Relaxed structures: P3121 BeF2(10-11) on Fm-3m CsF(100)

3 cells of BeF2(10-11) on 5 of CsF(100), with [1-10-1] along [01-3]; the film is strained by +2.8% and −3.9% in the plane and +0.7% along its normal. The learned potential PET-MAD placed the film on the substrate, for up to three pairs of terminations. DFT then relaxed up to 6 Å on each side of the interface, with the rest of the substrate held and the rest of the film rigid, and the same atoms of each slab alone.

The interface (54 Be, 35 Cs and 143 F atoms), relaxed in r2SCAN+rVV10:
232
Lattice="4.2077 8.4155 0 -8.4155 4.2077 0 0 0 51.84" pbc="T T F"
Cs -0.002 0.002 6.619
Cs -4.21 4.209 6.619
Cs -0.002 4.209 6.619
Cs -4.21 8.417 6.619
Cs -0.002 8.417 6.619
F -2.109 2.104 6.73
F -6.317 6.312 6.73
F -2.109 6.312 6.73
F 2.099 6.312 6.73
F -2.109 10.52 6.73
F -0.001 0.008 9.562
Cs -2.097 2.112 9.633
F -4.209 4.216 9.562
F -0.001 4.216 9.562
Cs -6.305 6.32 9.633
Cs -2.097 6.32 9.633
Cs 2.111 6.32 9.633
F -4.209 8.424 9.562
F -0.001 8.424 9.562
Cs -2.097 10.527 9.633
Cs 0 0 12.621
F -2.104 2.104 12.621
Cs -4.208 4.208 12.621
Cs 0 4.208 12.621
F -6.312 6.312 12.621
F -2.104 6.312 12.621
F 2.104 6.312 12.621
Cs -4.208 8.415 12.621
Cs 0 8.415 12.621
F -2.104 10.519 12.621
F 0 0 15.597
Cs -2.104 2.104 15.597
F -4.208 4.208 15.597
F 0 4.208 15.597
Cs -6.312 6.312 15.597
Cs -2.104 6.312 15.597
Cs 2.104 6.312 15.597
F -4.208 8.415 15.597
F 0 8.415 15.597
Cs -2.104 10.519 15.597
Cs 0 0 18.572
F -2.104 2.104 18.572
Cs -4.208 4.208 18.572
Cs 0 4.208 18.572
F -6.312 6.312 18.572
F -2.104 6.312 18.572
F 2.104 6.312 18.572
Cs -4.208 8.415 18.572
Cs 0 8.415 18.572
F -2.104 10.519 18.572
Cs -2.102 2.044 21.499
Cs -6.346 6.246 21.527
F 0.013 8.4 21.525
Cs -2.187 10.474 21.517
F -4.19 4.098 21.569
Cs 2.088 6.229 21.601
Cs -2.127 6.264 21.574
F -4.24 8.332 21.616
F -0.065 4.127 21.679
F 4.127 8.387 21.676
F -6.369 6.169 24.342
F -2.183 10.335 24.349
Cs -4.311 4.117 24.52
F -2.195 6.124 24.504
F 2.138 6.248 24.502
Cs -0.163 8.259 24.477
Cs -4.306 8.271 24.655
Cs 0.079 4.201 24.788
Cs -4.065 12.436 24.826
F -2.31 1.868 25.971
F -5.806 3.744 26.972
F -6.553 7.867 27.096
F 0.392 7.851 27.177
Be -2.471 2.064 27.43
F 0.646 1.484 27.869
F -3.917 2.324 27.946
F -1.529 3.316 27.871
F -0.716 5.669 27.91
F -2.099 9.793 27.852
Be -5.427 2.73 27.95
F -4.521 11.728 28.119
Be -6.789 6.894 28.15
Be 0.208 6.896 28.237
F -3.069 7.446 28.153
F -1.825 0.985 28.394
Be 3.073 6.327 28.446
F -3.157 5.008 28.51
Be -3.914 6.258 28.46
Be -0.368 0.625 28.623
Be -1.608 4.633 28.596
F -5.361 6.258 28.636
F -4.529 9.31 28.571
F 1.641 6.279 28.712
Be -3 8.928 28.674
F -5.77 3.241 29.429
F 1.108 3.319 29.503
F -0.358 7.502 29.571
F -0.028 0.584 30.142
F -1.319 4.656 30.125
F -2.684 8.933 30.183
Be -5.549 3.273 30.927
Be 1.429 3.297 30.996
F -3.703 6.8 31.029
F 3.291 6.814 31.026
F -2.285 2.568 31.087
Be 0.013 7.482 31.051
F -4.582 4.445 31.322
F -5.976 8.654 31.337
Be -1.363 3.781 31.393
F -6.215 6.243 31.439
Be -2.75 8.005 31.414
F 1.015 8.622 31.385
F -0.603 10.439 31.446
Be -4.187 12.262 31.357
F 0.781 6.213 31.468
F -2.736 11.793 31.631
Be -3.34 1.684 31.785
F 0.087 3.356 31.768
Be -4.754 5.894 31.786
Be 2.258 5.904 31.788
F -1.338 7.529 31.819
F -0.51 0.368 32.612
F -1.913 4.575 32.612
F -3.315 8.783 32.612
F -3.115 1.847 33.307
F -4.518 6.055 33.307
F 2.495 6.055 33.307
Be -0.249 0.403 34.139
Be -1.652 4.611 34.139
Be -3.054 8.818 34.139
F -5.399 3.902 34.229
F 1.614 3.902 34.229
F 0.211 8.109 34.229
F 0.725 1.561 34.474
Be -4.49 5.123 34.539
Be 2.523 5.123 34.539
F -0.677 5.769 34.474
Be 1.12 9.331 34.539
F -2.08 9.977 34.474
F -0.904 3.354 34.607
F -2.307 7.562 34.607
F -3.71 11.769 34.607
F -3.027 4.691 34.843
F -4.43 8.899 34.843
F 2.583 8.899 34.843
Be 0.568 3.016 34.944
Be -0.834 7.223 34.944
Be -2.237 11.431 34.944
F -5.018 5.878 35.776
F 1.995 5.878 35.776
F 0.593 10.086 35.776
F -6.22 3.15 36.471
F 0.793 3.15 36.471
F -0.61 7.358 36.471
Be -3.354 1.706 37.303
Be -4.757 5.913 37.303
Be 2.256 5.913 37.303
F -0.089 0.996 37.394
F -1.492 5.204 37.394
F -2.894 9.412 37.394
F -2.38 2.864 37.639
F -3.783 7.072 37.639
F 3.23 7.072 37.639
Be 0.82 2.218 37.703
Be -0.582 6.426 37.703
Be -1.985 10.634 37.703
F -4.01 4.657 37.771
F -5.412 8.864 37.771
F 1.601 8.864 37.771
F -6.133 5.994 38.007
F 0.88 5.994 38.007
F -0.522 10.201 38.007
Be -2.537 4.318 38.109
Be -3.939 8.526 38.109
Be 3.074 8.526 38.109
F 0.293 2.973 38.941
F -1.11 7.18 38.941
F -2.513 11.388 38.941
F -2.312 4.452 39.636
F -3.715 8.66 39.636
F 3.298 8.66 39.636
F -3.172 2.273 40.506
Be 0.569 3.009 40.462
F -4.575 6.481 40.506
F 2.438 6.481 40.506
Be -0.834 7.217 40.462
Be -2.237 11.425 40.462
F -5.485 4.164 40.806
F 1.528 4.164 40.806
F 0.126 8.372 40.806
Be -2.295 3.498 40.85
F -7.107 5.959 40.94
F -0.094 5.959 40.94
Be -3.698 7.706 40.85
Be 3.315 7.706 40.85
F -1.497 10.167 40.94
F -0.815 3.087 41.194
F -2.218 7.295 41.194
F -3.62 11.503 41.194
Be -5.619 5.625 41.282
Be 1.394 5.625 41.282
Be -0.009 9.833 41.282
F -2.858 4.21 42.096
F -4.261 8.418 42.096
F 2.752 8.418 42.096
F -5.354 5.82 42.77
F 1.659 5.82 42.77
F 0.257 10.027 42.77
Be -2.611 4.362 43.617
Be -4.014 8.569 43.617
Be 2.999 8.569 43.617
F -6.186 3.673 43.7
F 0.827 3.673 43.7
F -0.576 7.88 43.7
F -0.179 1.338 43.753
F -1.581 5.546 43.753
F -2.984 9.754 43.753
Be -0.303 2.792 43.943
Be -1.706 7 43.943
Be -3.108 11.207 43.943
F -1.728 3.192 44.159
Be -5.386 5.033 44.157
Be 1.627 5.033 44.157
F -3.131 7.4 44.159
Be 0.225 9.241 44.157
F -4.534 11.608 44.159
F -3.887 4.572 44.379
F -5.289 8.78 44.379
F 1.724 8.78 44.379
F -6.061 5.713 45.223
F 0.952 5.713 45.223
F -0.45 9.921 45.223

The strained slab of P3121 BeF2(10-11) alone (54 Be and 108 F atoms), relaxed in r2SCAN+rVV10:
162
Lattice="4.2077 8.4155 0 -8.4155 4.2077 0 0 0 32" pbc="T T F"
F -5.324 3.671 6.934
F 1.696 3.675 6.954
F 0.405 7.888 6.98
F 0.652 1.413 7.761
F -0.743 5.647 7.76
F -2.146 9.83 7.754
F -1.645 3.222 7.936
Be -6.84 6.897 7.985
Be 0.208 6.903 8.003
F -3.047 7.418 7.956
Be -1.228 11.112 7.975
F -4.485 11.631 7.971
Be -2.538 2.045 8.167
Be -3.945 6.243 8.178
Be 3.058 6.233 8.2
F -3.971 2.1 8.404
F -3.167 5.017 8.416
F -5.376 6.293 8.423
F -4.567 9.217 8.41
Be -0.233 0.473 8.53
Be -1.625 4.684 8.508
F 1.633 6.255 8.492
Be -3.03 8.882 8.513
F 2.442 9.243 8.464
F -5.936 3.27 9.381
F 1.073 3.266 9.385
F -0.323 7.499 9.384
F 0.102 0.471 10.04
F -1.317 4.682 10.027
F -2.725 8.892 10.03
F -2.301 2.57 10.933
Be -5.59 3.261 10.864
Be 1.42 3.264 10.867
F -3.705 6.775 10.931
F 3.312 6.773 10.934
Be 0.021 7.478 10.867
F -4.596 4.419 11.217
F -6 8.629 11.216
F 1.021 8.627 11.225
Be -1.359 3.782 11.28
F -6.221 6.217 11.32
F 0.789 6.219 11.322
Be -2.763 7.989 11.28
F -0.607 10.421 11.313
Be -4.159 12.191 11.287
F 0.074 3.327 11.647
F -1.328 7.536 11.642
Be -4.757 5.879 11.668
Be 2.254 5.88 11.668
Be 0.857 10.087 11.668
F -2.726 11.731 11.651
F -0.514 0.348 12.495
F -1.917 4.556 12.495
F -3.319 8.764 12.495
F -3.119 1.828 13.19
F -4.522 6.036 13.19
F 2.491 6.036 13.19
Be -0.253 0.384 14.022
Be -1.656 4.591 14.022
Be -3.058 8.799 14.022
F -5.403 3.882 14.113
F 1.609 3.882 14.113
F 0.207 8.09 14.113
F 0.721 1.542 14.357
Be -4.494 5.104 14.422
Be 2.519 5.104 14.422
F -0.681 5.75 14.357
Be 1.116 9.312 14.422
F -2.084 9.957 14.357
F -0.909 3.334 14.49
F -2.311 7.542 14.49
F -3.714 11.75 14.49
F -3.031 4.672 14.726
F -4.434 8.879 14.726
F 2.579 8.879 14.726
Be 0.564 2.996 14.828
Be -0.838 7.204 14.828
Be -2.241 11.412 14.828
F -5.022 5.859 15.66
F 1.991 5.859 15.66
F 0.588 10.066 15.66
F -6.224 3.13 16.355
F 0.789 3.13 16.355
F -0.614 7.338 16.355
Be -3.358 1.686 17.186
Be -4.761 5.894 17.186
Be 2.252 5.894 17.186
F -0.093 0.977 17.277
F -1.496 5.185 17.277
F -2.898 9.393 17.277
F -2.384 2.845 17.522
F -3.787 7.052 17.522
F 3.226 7.052 17.522
Be 0.816 2.199 17.587
Be -0.586 6.406 17.587
Be -1.989 10.614 17.587
F -4.014 4.637 17.654
F -5.416 8.845 17.654
F 1.597 8.845 17.654
F -6.137 5.974 17.89
F 0.876 5.974 17.89
F -0.526 10.182 17.89
Be -2.541 4.299 17.992
Be -3.944 8.507 17.992
Be 3.069 8.507 17.992
F 0.288 2.953 18.824
F -1.114 7.161 18.824
F -2.517 11.369 18.824
F -2.317 4.433 19.519
F -3.719 8.641 19.519
F 3.294 8.641 19.519
Be 0.565 2.99 20.345
Be -0.838 7.197 20.345
Be -2.241 11.405 20.345
F -3.176 2.254 20.39
F -4.579 6.461 20.39
F 2.434 6.461 20.39
Be -2.299 3.479 20.733
F -5.489 4.145 20.69
F 1.524 4.145 20.69
Be -3.702 7.687 20.733
Be 3.311 7.687 20.733
F 0.122 8.352 20.69
F -7.111 5.94 20.823
F -0.098 5.94 20.823
F -1.501 10.148 20.823
F -0.819 3.068 21.077
F -2.222 7.276 21.077
F -3.625 11.483 21.077
Be -5.623 5.606 21.165
Be 1.39 5.606 21.165
Be -0.013 9.814 21.165
F -2.862 4.191 21.979
F -4.265 8.398 21.979
F 2.748 8.398 21.979
F -5.358 5.8 22.653
F 1.655 5.8 22.653
F 0.253 10.008 22.653
Be -2.615 4.342 23.5
Be -4.018 8.55 23.5
Be 2.995 8.55 23.5
F -0.183 1.319 23.636
F -6.19 3.653 23.584
F 0.823 3.653 23.584
F -1.585 5.526 23.636
F -0.58 7.861 23.584
F -2.988 9.734 23.636
Be -0.307 2.773 23.826
Be -1.71 6.98 23.826
Be -3.113 11.188 23.826
F -1.732 3.173 24.042
Be -5.39 5.013 24.04
Be 1.623 5.013 24.04
F -3.135 7.381 24.042
Be 0.22 9.221 24.04
F -4.538 11.589 24.042
F -3.891 4.553 24.262
F -5.294 8.76 24.262
F 1.719 8.76 24.262
F -6.065 5.694 25.107
F 0.948 5.694 25.107
F -0.455 9.902 25.107
